Relaxed structures: Sc3Al on amorphous ZrO2

The learned potential PET-MAD made the oxide and the electrode by melting and quenching. DFT then relaxed the atoms toward forces of 0.1 eV/Å.

A periodic stack of oxide and electrode (Al13O84Sc40Zr42), relaxed in r2SCAN:
179
Lattice="10.5 0 0 0 10.5 0 0 0 25.2054" pbc="T T T"
Zr 1.269 5.745 0.075
Zr 9.569 9.172 0.491
Zr 10.21 2.185 0.556
O 4.881 7.843 0.831
Zr 7.021 0.941 0.911
O 8.358 7.48 0.882
O 3.419 0.351 1.006
O 0.463 7.584 0.981
O 5.422 2.522 1.126
O 0.635 3.941 1.089
O 0.403 0.355 1.323
O 8.26 2.672 1.319
O 4.934 5.407 1.635
O 8.011 9.788 1.649
Zr 6.798 4.222 1.751
O 2.887 2.634 1.93
O 2.262 5.888 2.007
O 2.712 8.651 2.054
Zr 2.073 0.112 2.593
Zr 4.013 7.038 2.576
Zr 7.368 7.852 2.616
O 7.742 5.691 2.67
O 6.202 0.904 2.929
Zr 1.585 4.034 2.928
Zr 1.006 7.389 2.98
Zr 4.571 2.268 3.184
O 9.461 7.735 3.332
O 0.64 2.38 3.61
O 6.048 3.695 3.61
O 0.351 5.522 3.726
O 5.536 7.567 3.675
O 0.9 9.376 3.762
O 3.353 0.789 4.036
O 7.452 9.252 4.15
O 3.269 3.888 4.171
O 9.029 0.787 4.364
O 2.731 7.13 4.383
Zr 8.85 5.997 4.535
Zr 9.522 9.343 4.656
Zr 6.941 0.59 4.835
O 8.652 3.897 4.781
Zr 9.948 2.433 5.224
O 5.337 1.949 5.283
Zr 6.587 7.874 5.526
Zr 6.713 3.699 5.609
O 6.952 5.774 5.741
Zr 2.988 4.011 6.134
O 5.741 9.879 6.105
O 7.807 1.996 6.176
O 2.565 9.599 6.201
Zr 4.025 0.497 6.33
O 0.948 3.646 6.284
O 9.724 6.17 6.399
Zr 2.915 7.596 6.367
O 4.992 4.259 6.839
O 0.033 1.255 6.895
O 4.844 7.399 6.858
O 3.182 2.248 7.05
O 2.447 5.703 7.158
Sc 9.184 7.857 7.299
Sc 0.927 9.985 7.357
Sc 0.302 5.126 7.587
Sc 5.995 5.923 7.774
Sc 8.63 1.219 7.875
Sc 6.129 9.157 8.336
Sc 1.421 2.219 8.369
Sc 4.878 2.973 8.496
Al 1.045 7.828 9.114
Al 7.937 3.901 9.195
Sc 2.87 5.503 9.313
Al 3.808 0.305 9.426
Sc 9.182 9.51 10.114
Sc 6.624 1.151 10.249
Sc 8.227 6.638 10.151
Al 9.579 1.808 10.524
Sc 0.269 4.347 10.611
Sc 3.788 8.091 10.813
Sc 5.543 5.302 11.018
Sc 1.473 10.446 11.034
Sc 3.16 2.848 11.083
Al 6.789 8.974 11.58
Sc 0.653 7.075 11.684
Sc 8.26 4.063 12.211
Al 5.717 2.701 12.387
Al 2.86 5.4 12.514
Sc 4.475 0.087 12.554
Sc 8.012 1.034 12.834
Sc 0.434 2.39 13.063
Sc 10.079 9.392 13.183
Sc 8.206 6.957 13.269
Al 5.318 7.738 13.376
Sc 2.531 7.978 13.966
Al 2.025 0.272 14.245
Sc 5.79 4.939 14.159
Sc 3.26 2.903 14.258
Sc 0.35 5.406 14.435
Al 5.817 1.717 14.814
Sc 7.174 9.505 14.794
Sc 8.359 3.146 15.295
Sc 10.035 0.768 15.517
Al 3.11 5.497 15.511
Al 4.345 9.905 15.494
Sc 10.036 8.203 15.967
Sc 8.048 5.899 16.429
Sc 1.414 3.408 16.766
Sc 5.154 7.257 16.768
Sc 5.221 3.989 16.908
Sc 2.246 7.87 17.126
Sc 2.166 0.446 17.441
Sc 6.547 0.99 17.439
Al 7.582 8.628 17.418
O 5.096 5.574 18.234
O 2.91 2.158 18.334
O 5.937 2.841 18.434
O 8.217 5.024 18.418
Sc 9.624 0.809 18.532
O 6.079 8.342 18.586
O 1.533 4.378 18.686
Zr 10.313 5.511 18.748
O 1.306 7.017 18.821
O 5.217 0.296 19.012
O 1.028 0.556 19.309
O 7.746 1.205 19.296
O 9.942 2.777 19.298
Zr 3.254 5.824 19.265
Zr 6.752 6.401 19.297
Zr 4.148 9.012 19.46
Zr 7.869 3.252 19.593
Zr 0.913 8.961 19.654
Zr 4.501 2.13 19.774
Zr 1.449 2.564 19.868
O 9.342 9.641 19.945
Zr 7.047 9.87 19.962
O 4.794 7.046 20.291
O 3.543 3.862 20.414
O 6.638 4.649 20.546
O 9.92 5.328 20.651
O 2.566 8.961 20.912
O 7.472 7.923 21.037
O 2.93 1.338 21.083
O 5.941 2.172 21.233
O 2.704 6.114 21.254
O 5.378 9.644 21.341
O 0.323 7.933 21.538
O 8.546 3.022 21.601
O 1.215 3.274 21.833
Zr 9.165 8.946 21.92
Zr 5.601 7.635 22.071
O 7.645 10.49 22.081
O 10.377 0.262 22.328
Zr 2.985 4.395 22.416
Zr 6.435 3.913 22.497
Zr 10.001 4.561 22.526
Zr 2.105 7.629 22.558
O 8.018 5.25 22.736
Zr 1.873 0.68 22.782
Zr 5.575 0.784 22.849
O 4.929 5.434 22.759
Zr 8.79 1.498 22.924
O 1.358 5.581 23.146
O 4.053 8.29 23.118
O 4.491 2.837 23.26
O 3.729 0.446 23.691
O 6.973 2.18 23.673
O 1.738 9.352 23.822
O 9.839 2.944 23.918
O 6.32 7.298 23.906
O 9.112 8.361 23.855
O 1.671 1.87 24.417
Zr 8.092 6.467 24.417
O 9.886 5.559 24.466
O 3.146 4.456 24.706
O 2.781 7.058 24.691
O 5.936 10.477 24.733
O 8.919 0.621 24.869
Zr 4.781 6.044 24.877
O 6.673 4.969 25.011
Zr 3.564 9.173 25.032
Zr 3.569 2.288 25.144

A periodic stack of oxide and electrode (Al13O84Sc40Zr42), relaxed in r2SCAN:
179
Lattice="10.5 0 0 0 10.5 0 0 0 24.8162" pbc="T T T"
O 4.208 4.705 0.138
O 5.841 7.097 0.159
Zr 2.357 3.844 0.371
O 5.975 9.892 0.445
O 3.025 1.831 0.54
Zr 7.192 1.198 0.637
Zr 7.289 5.75 0.616
Zr 9.606 3.367 0.999
Zr 9.139 9.022 1.217
O 0.744 4.866 1.252
O 3.238 6.859 1.48
Zr 1.954 8.624 1.468
O 0.208 7.391 1.603
O 7.817 2.939 1.921
O 0.387 9.939 1.855
O 3.599 10.037 1.957
O 8.868 5.271 2.05
O 8.391 0.364 2.153
O 5.652 1.465 2.217
O 0.275 2.346 2.184
O 3.182 3.74 2.378
O 6.159 5.234 2.367
Zr 3.633 1.759 2.621
O 8.073 8.079 2.583
Zr 4.177 5.541 2.808
Zr 0.215 5.914 3.101
Zr 10.41 0.815 3.348
O 2.221 8.399 3.458
O 2.021 0.929 3.609
Zr 7.769 4.345 3.581
Zr 4.189 9.18 3.779
O 4.766 7.261 3.903
O 6.12 9.786 3.865
Zr 7.089 1.138 3.961
O 2.04 5.805 4.05
O 8.926 2.182 4.284
O 9.695 4.75 4.425
O 6.448 3.134 4.452
O 10.358 7.39 4.508
Zr 7.567 8.445 4.467
O 4.199 1.541 4.662
O 8.643 10.124 4.672
O 7.452 6.177 4.758
O 4.284 4.702 4.856
O 1.269 3.074 5.336
Zr 1.773 7.662 5.33
O 0.395 0.582 5.426
O 3.213 9.483 5.565
Zr 2.399 1.155 5.713
Zr 5.582 6.224 5.814
Zr 2.462 4.655 5.873
O 6.58 1.138 6.017
Zr 9.895 2.729 6.032
Zr 5.274 2.738 6.136
Zr 9.27 6.119 6.12
O 6.005 8.27 6.137
O 8.653 8.109 6.348
O 0.885 5.967 6.501
O 3.436 6.762 6.497
O 8.645 4.176 6.652
Zr 9.827 9.819 6.728
O 3.275 2.867 6.79
O 5.675 4.555 7.12
O 1.084 8.615 7.106
O 9.008 1.277 7.237
Sc 4.223 8.684 7.253
Sc 7.22 7.875 7.882
Sc 7.082 0.87 7.957
Sc 7.527 4.572 8.267
Sc 1.35 6.795 8.4
Sc 4.407 5.655 8.466
Sc 2.521 2.69 8.747
Sc 9.946 1.633 9.098
Al 4.36 0.348 9.15
Sc 1.525 9.859 9.203
Al 9.081 9.551 9.519
Al 0.071 4.318 9.652
Sc 5.371 2.983 10.322
Al 6.422 6.4 10.305
Sc 9.266 6.803 10.388
Sc 3.92 8.118 10.518
Sc 6.539 9.337 10.604
Sc 2.787 5.145 10.897
Sc 7.94 1.256 11.508
Sc 8.13 4.261 11.516
Al 1.321 7.618 11.483
Sc 1.197 1.855 11.607
Sc 4.382 0.641 12.062
Sc 9.976 9.712 12.198
Sc 0.348 4.693 12.538
Sc 5.527 5.395 12.698
Sc 7.553 7.604 13.051
Al 4.921 8.514 13.196
Al 6.189 2.628 13.296
Sc 3.35 3.493 13.438
Sc 2.26 9.733 13.683
Sc 10.309 7.256 13.965
Sc 2.926 6.522 14.09
Sc 9.008 2.463 14.184
Al 1.366 1.939 14.521
Sc 6.96 10.447 14.514
Al 8.141 5.231 14.739
Al 4.319 1.346 15.074
Sc 9.976 10.223 15.155
Al 5.866 6.759 15.373
Sc 5.505 3.989 15.779
Sc 0.539 4.79 15.754
Sc 4.465 9.09 16
Sc 1.418 8.214 16.413
Sc 8.518 7.666 16.527
Al 2.209 0.315 16.607
Al 0.172 2.044 16.876
Sc 2.845 3.086 16.998
Sc 8.296 3.401 17.251
Zr 3.233 6.152 17.416
O 1.609 4.839 17.481
Sc 5.602 1.109 17.748
O 4.347 4.352 17.793
O 4.952 9.638 17.892
Sc 8.889 0.093 17.993
O 6.508 2.976 18.347
Sc 6.026 5.545 18.412
O 1.797 7.494 18.391
O 8.679 8.524 18.458
Zr 6.586 8.733 18.821
O 7.117 0.262 18.952
O 4.556 6.974 18.985
Zr 3.355 8.821 18.986
O 8.815 3.921 19.137
Zr 0.407 4.272 19.088
Sc 1.421 0.934 19.269
Zr 0.171 8.36 19.376
O 10.237 6.279 19.721
O 9.972 0.103 19.776
Zr 3.973 3.28 19.835
O 7.084 6.877 19.813
O 2.524 4.707 20.127
Zr 7.236 3.211 20.294
O 5.663 4.71 20.309
O 5.072 8.954 20.43
O 1.798 9.464 20.359
O 2.633 1.881 20.679
Zr 8.755 6.527 21.158
Zr 5.405 6.91 21.216
O 5.414 2.328 21.301
O 9.563 8.459 21.32
O 0.499 3.377 21.403
O 8.475 1.996 21.513
O 8.095 4.594 21.593
Zr 9.078 10.498 21.628
Zr 5.167 0.176 21.72
O 2.252 7.31 21.846
Zr 1.918 5.327 21.957
O 7.083 9.987 22.016
O 7.128 7.099 22.339
O 10.374 5.787 22.445
O 0.407 0.304 22.518
Zr 1.735 1.952 22.458
O 4.307 5.637 22.456
Zr 1.759 9.094 22.611
O 3.168 0.275 22.763
Zr 9.361 3.516 22.751
O 4.871 8.192 22.831
O 2.949 3.5 23.015
Zr 5.094 3.66 23.294
Zr 6.801 8.675 23.75
O 6.645 4.497 24.024
O 5.521 1.797 24.076
O 0.614 3.047 24.067
O 1.997 5.779 24.055
O 0.556 8.353 24.093
Zr 3.971 6.82 24.227
O 8.604 2.27 24.326
O 9.086 4.875 24.394
O 8.325 10.032 24.403
Zr 0.025 6.376 24.519
O 3.025 8.824 24.467
Zr 4.217 0.187 24.678
O 8.484 7.397 24.762

A periodic stack of oxide and electrode (Al13O84Sc40Zr42), relaxed in r2SCAN:
179
Lattice="10.5 0 0 0 10.5 0 0 0 24.826" pbc="T T T"
O 9.174 8.434 0.024
O 2.695 2.006 0.052
Zr 3.632 3.935 0.091
O 5.443 4.89 0.167
Zr 7.303 1.787 0.345
O 1.409 8.233 0.35
O 9.118 3.047 0.614
O 0.509 0.52 0.801
O 2.622 5.507 0.905
O 5.821 0.144 0.977
Zr 5.746 6.523 1.292
O 3.264 10.333 1.346
O 8.262 0.229 1.395
O 7.854 5.556 1.466
O 4.415 8.02 1.52
O 10.47 5.894 1.56
O 1.149 3.148 1.832
O 7.018 8.19 1.828
Zr 8.988 7.348 1.957
O 6.945 2.911 2.105
Zr 2.549 1.655 2.244
O 3.822 3.398 2.181
Zr 1.937 8.865 2.168
Zr 8.8 3.929 2.592
Zr 5.133 9.521 2.622
Zr 9.74 0.293 2.656
Zr 1.69 5.047 2.75
O 10.331 8.732 2.715
O 5.543 5.819 3.133
O 1.926 7.068 3.056
O 1.42 0.205 3.221
O 4.408 1.099 3.332
O 9.584 2.143 3.483
Zr 5.451 2.992 3.464
O 3.472 9.025 3.82
O 10.428 4.523 3.916
O 8.564 7.124 4.034
O 7.659 4.406 4.244
O 6.229 8.816 4.269
O 8.741 10.186 4.33
O 2.225 2.21 4.511
O 2.654 5.122 4.56
O 6.742 1.821 4.661
Zr 6.304 6.764 4.709
Zr 2.97 0.23 4.991
Zr 2.591 7.264 5.045
Zr 0.289 2.558 5.173
O 5.143 3.841 5.308
Zr 9.859 8.572 5.256
Zr 9.245 5.602 5.409
O 1.454 9.21 5.433
O 0.571 6.767 5.508
Zr 6.989 10.444 5.466
O 4.574 6.939 5.74
O 4.931 0.064 5.828
Zr 7.056 3.228 6.156
O 9.145 3.586 6.24
O 7.302 6.033 6.346
Zr 3.288 4.203 6.355
O 0.165 1.011 6.505
O 8.197 9.158 6.624
O 1.278 3.519 6.745
O 7.478 1.299 7.135
Sc 1.656 9.372 7.481
Sc 0.62 6.742 7.618
Sc 4.468 10.454 7.72
Sc 9.265 0.158 7.778
Sc 4.114 7.235 7.75
Sc 8.123 7.398 7.764
Sc 1.612 1.804 8.031
O 4.139 5.087 8.044
Sc 10.046 4.008 8.059
Sc 7.154 2.108 9.104
Sc 5.884 5.122 9.13
Sc 4.309 2.606 9.155
Sc 2.653 5.005 9.536
Al 6.162 8.383 9.654
Al 8.477 5.163 9.948
Al 2.329 7.861 9.947
Al 9.734 1.895 10.126
Sc 0.793 10.137 10.467
Sc 3.914 10.196 10.546
Sc 10.167 7.294 10.751
Al 2.166 2.203 11.012
Al 4.442 6.995 11.176
Sc 8.05 10.163 11.169
Sc 0.199 4.179 11.435
Al 5.794 1.456 11.71
Sc 4.549 4.064 11.821
Sc 7.3 6.811 12.004
Sc 7.758 3.488 12.227
Al 2.159 6.025 12.267
Sc 2.155 8.703 12.924
Sc 5.477 9.208 12.925
Sc 0.067 1.169 13.092
Sc 3.228 0.983 13.379
Sc 10.095 6.138 13.687
Sc 9.47 8.966 13.651
Sc 2.046 3.721 13.816
Al 7.536 0.79 13.893
Sc 4.717 6.22 14.03
Al 5.675 2.855 14.077
Al 9.636 3.418 14.505
Sc 7.543 5.48 15.164
Al 4.068 8.608 15.434
Sc 6.955 8.799 15.515
Sc 1.923 6.397 15.61
Sc 1.537 9.638 15.93
Al 9.237 0.189 16.047
Sc 4.824 0.808 15.972
Sc 4.159 4.031 16.102
Sc 1.2 2.049 16.195
Sc 7.45 2.643 16.347
Sc 9.527 7.609 16.68
Sc 10.138 4.536 17.062
Sc 5.677 6.596 17.451
O 1.022 6.128 17.569
O 0.683 2.865 17.923
O 4.85 0.64 18.039
O 1.794 9.723 17.995
O 4.059 4.394 18.103
O 6.936 2.327 18.336
Zr 3.813 9.35 18.34
Sc 7.002 0.261 18.404
Zr 10.328 10.165 18.595
O 4.141 7.354 18.653
O 9.825 8.204 18.69
Zr 4.76 2.588 18.773
Zr 2.832 5.85 18.783
Zr 7.578 4.122 19.221
O 9.562 4.534 19.155
O 6.578 6.112 19.406
Zr 10.438 6.389 19.512
Zr 7.772 8.095 19.549
O 5.933 9.291 19.515
O 8.466 10.187 19.832
O 3.22 2.081 19.905
Zr 0.253 2.925 19.9
O 1.359 4.786 20.086
O 1.689 7.369 20.133
O 0.561 0.821 20.166
O 5.864 3.468 20.357
O 3.343 9.743 20.509
O 8.875 2.555 20.595
O 3.811 5.401 20.652
O 8.961 6.803 20.802
Zr 5.562 6.277 21.2
Zr 2.358 0.962 21.299
O 6.572 0.929 21.409
O 6.876 8.038 21.512
Zr 5.299 9.675 21.482
O 1.387 2.753 21.689
Zr 8.614 0.8 21.767
O 4.333 7.794 21.842
Zr 2.409 4.522 21.904
Zr 2.33 8.065 21.859
O 4.203 1.028 22.349
Zr 5.76 2.748 22.276
O 9.41 9.48 22.277
O 6.426 5 22.406
O 3.98 3.722 22.842
Zr 8.74 7.528 22.771
O 2.437 6.275 22.94
O 0.448 7.714 22.92
O 2.047 9.927 22.886
O 10.304 1.223 23.208
O 7.496 2.958 23.363
O 5.366 9.492 23.566
O 7.773 0.382 23.704
O 9.46 5.722 23.703
O 1.402 4.172 23.911
Zr 0.216 9.707 23.924
Zr 7.599 4.969 24.138
O 6.994 7.089 24.22
Zr 4.225 0.466 24.419
Zr 0.93 6.269 24.449
O 5.326 2.185 24.451
Zr 0.47 2.465 24.671
Zr 7.123 9.197 24.755

A periodic stack of oxide and electrode (Al13O84Sc40Zr42), relaxed in r2SCAN:
179
Lattice="10.5 0 0 0 10.5 0 0 0 25.1871" pbc="T T T"
Zr 3.354 9.234 0.041
O 5.923 3.766 0.102
Zr 7.577 5.065 0.117
Zr 7.058 8.549 0.227
O 8.477 2.866 0.305
O 7.892 10.388 0.338
Zr 6.652 1.704 0.45
Zr 4.163 5.656 0.477
O 10.291 1.211 1.168
O 3.839 7.572 1.234
O 8.245 7.096 1.251
O 0.431 3.717 1.365
O 10.303 9.033 1.458
O 2.521 10.171 1.563
O 5.013 1.566 1.67
O 0.454 6.515 1.719
O 3.287 4.21 1.877
O 8.047 4.457 2.144
O 6.041 8.913 2.056
O 5.509 5.853 2.235
O 7.506 1.559 2.438
Zr 9.238 2.693 2.406
Zr 0.873 0.008 2.578
Zr 1.425 4.986 2.624
Zr 9.459 7.63 2.829
Zr 3.912 2.475 2.972
Zr 4.715 7.501 3.166
Zr 6.694 10.354 3.388
O 8.427 9.292 3.521
O 2.238 1.448 3.553
Zr 6.782 4.963 3.609
O 2.917 6.912 3.702
O 10.13 1.288 3.795
O 10.457 3.871 3.792
O 5.272 3.55 4.117
O 0.23 6.367 4.118
O 0.48 9.109 4.061
O 8.091 6.457 4.231
O 2.521 3.973 4.399
O 5.119 0.961 4.457
O 5.623 8.837 4.647
O 7.866 3.714 4.879
O 5.484 6.175 4.909
Zr 1.071 2.482 4.95
O 7.67 0.734 5.113
Zr 9.539 5.203 5.336
Zr 1.497 7.608 5.286
Zr 9.436 10.16 5.296
Zr 6.408 2.281 5.588
Zr 4.04 4.751 5.647
O 2.816 9.108 6.12
Zr 6.861 7.299 6.153
O 8.305 8.654 6.173
Zr 4.685 9.986 6.188
O 0.338 1.032 6.271
O 2.735 6.221 6.307
O 0.143 3.769 6.455
O 5.528 3.81 6.691
O 8.391 5.999 6.892
O 5.729 0.975 7.059
O 5.39 8.256 7.231
Sc 1.457 10.16 7.354
Sc 1.541 4.958 7.484
Sc 9.703 7.865 7.485
Sc 3.291 7.578 7.846
Sc 10.322 2.294 7.965
Sc 5.71 4.191 8.633
Sc 8.729 5.327 8.82
Sc 5.949 0.817 9.029
Al 8.963 10.397 9.071
Sc 5.897 8.046 9.343
Al 0.893 6.732 9.514
Al 3.549 9.883 9.456
Al 8.018 2.585 9.631
Sc 2.869 2.174 9.777
Al 0.749 4.14 10.13
Sc 3.459 5.5 10.264
Sc 0.914 9.419 10.261
Sc 8.811 7.901 10.673
Al 6.759 5.75 10.937
Sc 0.014 1.58 11.241
Sc 5.688 2.93 11.546
Sc 7.73 0.398 11.633
Al 4.793 0.153 11.677
Sc 8.855 4 11.994
Sc 3.103 8.2 11.961
Sc 0.665 6.353 12.397
Sc 6.237 8.268 12.507
Al 2.328 0.479 12.628
Sc 1.989 3.475 12.678
Sc 4.801 5.423 12.892
Sc 10.087 9.428 13.2
Sc 8.324 6.525 13.603
Al 6.203 1.167 13.895
Sc 9.023 1.683 14.166
Sc 4.464 9.503 14.502
Sc 6.909 3.906 14.704
Sc 3.91 2.724 14.844
Sc 2.777 6.077 14.817
Al 1.852 8.913 14.762
Sc 10.386 4.379 14.936
Al 1.263 1.343 14.977
Al 5.893 6.861 15.064
Sc 7.596 9.424 15.247
Al 10.496 7.274 15.352
Sc 10.248 9.849 16.718
Sc 6.075 1.431 16.825
Sc 2.98 0.116 17.09
Sc 5.042 5.002 17.147
Sc 8.483 6.038 17.16
Sc 9.165 2.411 17.311
Sc 1.818 3.08 17.263
Sc 5.394 8.307 17.436
Sc 2.309 7.6 17.591
O 1.238 9.403 18.076
O 4.13 6.69 18.304
O 7.372 1.899 18.444
O 6.86 5.716 18.419
O 2.473 1.375 18.546
O 0.146 2.735 18.677
Zr 7.949 10.339 19.035
O 2.322 4.114 19.12
O 4.92 4.051 19.114
O 9.35 6.482 19.087
O 1.491 6.621 19.209
Zr 7.039 3.737 19.294
O 6.079 8.639 19.33
Zr 0.625 0.762 19.421
Zr 0.126 4.729 19.391
Zr 0.039 8.189 19.573
Zr 3.622 2.493 19.854
Zr 3.557 5.589 19.904
Zr 7.287 7.019 19.94
Zr 4.273 9.691 19.944
O 8.519 8.711 20.179
O 9.242 1.007 20.331
O 2.335 9.268 20.436
O 8.667 4.274 20.496
O 1.747 1.78 20.981
O 5.646 6.184 20.961
O 4.324 0.926 21.079
O 6.517 2.883 21.208
O 0.631 4.83 21.425
O 7.049 10.486 21.47
O 3.659 3.852 21.561
O 3.073 6.646 21.584
O 0.127 8.778 21.593
O 4.717 8.811 21.748
O 8.265 6.832 21.818
Zr 8.212 1.748 21.926
Zr 8.541 8.973 22.241
Zr 9.251 5.086 22.323
Zr 2.12 8.441 22.333
Zr 5.351 0.074 22.823
Zr 2.413 1.659 22.827
Zr 5.274 7.08 22.8
O 9.464 3.035 22.91
Zr 5.531 3.521 22.933
Zr 2.267 5.207 22.949
O 0.889 6.731 23.047
O 9.107 0.226 23.103
O 3.06 10.194 23.227
O 7.266 4.691 23.255
O 6.691 8.639 23.306
O 6.746 1.678 23.532
O 4.314 1.966 23.525
O 4.36 5.18 23.598
O 1.71 3.422 23.712
O 3.626 7.685 23.822
O 0.848 1.106 24.071
O 9.141 8.313 24.245
O 9.558 5.301 24.475
O 1.275 8.853 24.467
Zr 10.483 2.868 24.719
O 6.102 6.621 24.854
O 5.224 10.032 24.856
Zr 10.015 10.174 24.865
O 2.182 5.753 25.046
Zr 0.262 7.046 24.965

A periodic stack of oxide and electrode (Al13O84Sc40Zr42), relaxed in r2SCAN:
179
Lattice="10.5 0 0 0 10.5 0 0 0 24.8408" pbc="T T T"
Zr 10.054 0.524 0.298
Zr 9.912 5.941 0.373
Zr 7.327 3.317 0.725
O 3.391 4.473 0.654
O 9.092 2.309 0.895
O 0.841 4.291 0.851
O 5.891 9.829 0.906
O 3.595 1.695 0.987
O 1.168 6.898 0.956
O 3.368 9.634 1.154
O 3.827 7.039 1.252
O 6.507 7.425 1.29
O 1.079 1.67 1.361
O 5.98 4.66 1.718
O 8.724 4.764 1.66
O 9.247 7.234 1.968
Zr 2.347 5.568 2.132
O 9.026 10.255 2.051
O 6.639 2.172 2.269
Zr 4.958 8.558 2.266
Zr 10.479 3.162 2.428
Zr 2.577 0.725 2.528
Zr 7.426 6.255 2.716
O 1.085 9.665 3.027
Zr 9.682 8.699 3.246
Zr 7.765 0.822 3.322
Zr 5.553 3.494 3.461
O 3.716 4.562 3.495
O 0.816 4.747 3.461
O 5.422 7.019 3.583
O 6.314 9.84 3.594
O 4.075 1.901 3.691
O 3.695 9.739 3.734
O 1.443 2.092 3.801
O 9.24 2.237 3.754
O 2.48 6.884 3.771
O 7.102 4.709 4.12
O 8.087 7.514 4.184
Zr 2.126 8.678 4.762
Zr 5 0.386 4.885
O 6.596 1.72 4.866
O 0.131 7.93 4.867
O 8.886 10.158 4.908
Zr 4.286 6.128 5.034
Zr 2.878 3.19 5.15
Zr 10.488 1.456 5.311
Zr 0.606 5.971 5.293
O 4.962 4.004 5.572
O 1.332 10.376 5.786
Zr 7.235 8.376 5.923
O 2.474 5.164 5.992
O 3.668 7.845 5.979
Zr 7.373 4.775 6.215
O 9.338 5.223 6.173
O 6.125 6.529 6.193
O 3.783 1.42 6.266
O 1.19 2.749 6.41
O 6.04 10.032 6.421
Sc 10.192 9.217 6.654
Zr 7.779 1.043 6.799
O 9.866 0.885 7.232
O 7.16 3.012 7.223
Sc 4.873 2.864 7.406
Sc 2.397 7.035 7.403
Sc 2.188 0.935 7.521
Sc 1.825 4.058 7.943
Sc 9.704 6.114 8.05
Sc 5.835 6.712 8.264
Sc 5.648 10.022 8.45
Sc 8.345 8.639 8.987
Al 0.889 8.789 9.201
Sc 10.091 0.837 9.269
Sc 7.091 3.417 9.254
Al 4.341 4.623 9.629
Al 3.19 10.196 9.998
Sc 3.278 7.271 10.114
Al 7.505 0.77 10.447
Sc 9.899 3.793 10.521
Sc 7.68 6.051 10.619
Sc 4.89 2.033 10.733
Sc 1.897 2.112 10.919
Sc 0.189 6.73 11.15
Sc 5.708 8.761 11.27
Sc 1.166 9.629 12.011
Sc 2.474 4.908 12.062
Sc 8.628 9.021 12.105
Al 9.695 1.356 12.237
Sc 5.223 5.593 12.301
Sc 7.456 3.408 12.717
Al 3.234 7.668 12.772
Sc 3.761 0.131 12.924
Sc 6.794 0.584 13.323
Sc 0.046 4.131 13.426
Sc 8.346 6.364 13.582
Al 1.448 1.604 13.809
Al 0.789 6.957 13.991
Sc 4.052 3.015 14.192
Sc 5.661 8.234 14.398
Sc 10.219 9.52 14.839
Al 2.693 8.895 14.999
Sc 3.272 5.853 15.104
Sc 9.409 1.795 15.188
Al 6.062 5.176 15.158
Al 6.618 2.492 15.448
Al 8.583 4.343 15.562
Al 4.701 0.47 15.692
Sc 1.149 4.064 16.371
Sc 7.341 10.219 16.401
Sc 1.995 0.802 16.5
Sc 8.283 7.113 16.698
Sc 1.066 7.538 16.869
Sc 4.41 3.265 17.541
Sc 4.917 7.582 17.46
O 9.987 6.664 17.788
Zr 7.928 2.495 18.075
O 2.705 7.731 18.216
Sc 9.848 10.335 18.199
O 6.971 6.899 18.261
O 7.301 0.369 18.361
O 1.099 4.353 18.423
O 1.43 0.296 18.483
O 4.638 5.519 18.5
O 6.059 3.062 18.826
O 8.253 4.498 18.851
Zr 2.655 5.789 18.868
O 9.652 1.724 18.966
O 5.061 9.046 18.975
Zr 1.086 2.359 19.207
Zr 7.211 8.806 19.212
O 3.405 2.413 19.329
Zr 6.456 5.289 19.434
Zr 9.986 5.433 19.432
Zr 2.899 9.478 19.376
Zr 5.192 0.866 19.482
O 9.236 9.044 19.69
O 1.09 6.582 20.26
O 10.444 3.755 20.595
O 2.985 4.729 20.638
O 6.428 7.243 20.758
O 6.646 10.132 20.779
O 1.493 9.351 20.942
O 3.978 10.327 20.945
O 9.124 6.452 20.992
O 3.576 7.484 21.056
O 1.597 1.773 21.189
O 5.241 2.17 21.295
O 6.931 4.731 21.357
Zr 10.238 8.275 21.369
Zr 3.331 2.935 21.5
Zr 5.093 8.665 21.707
Zr 2.316 6.16 22.023
O 10.065 10.299 22.136
Zr 8.053 0.088 22.245
O 8.278 2.185 22.378
O 8.258 8.467 22.352
Zr 1.7 0.15 22.51
Zr 10.213 3.256 22.475
Zr 7.685 6.367 22.458
Zr 6.325 3.207 22.58
O 1.757 4.029 22.909
O 0.911 7.384 22.943
O 4.5 4.184 22.983
O 6.073 9.958 23.198
O 3.181 1.607 23.284
O 9.465 4.806 23.433
O 5.926 7.303 23.395
O 3.46 9.438 23.352
O 0.518 1.785 23.701
O 3.355 6.639 23.678
O 6.804 4.749 24.048
O 6.114 2.092 24.34
O 8.477 7.027 24.321
O 8.392 10.298 24.293
Zr 4.606 0.395 24.508
Zr 7.145 8.638 24.536
O 1.041 9.785 24.454
Zr 4.889 5.592 24.619
Zr 2.244 2.928 24.719
Zr 2.41 8.173 24.737
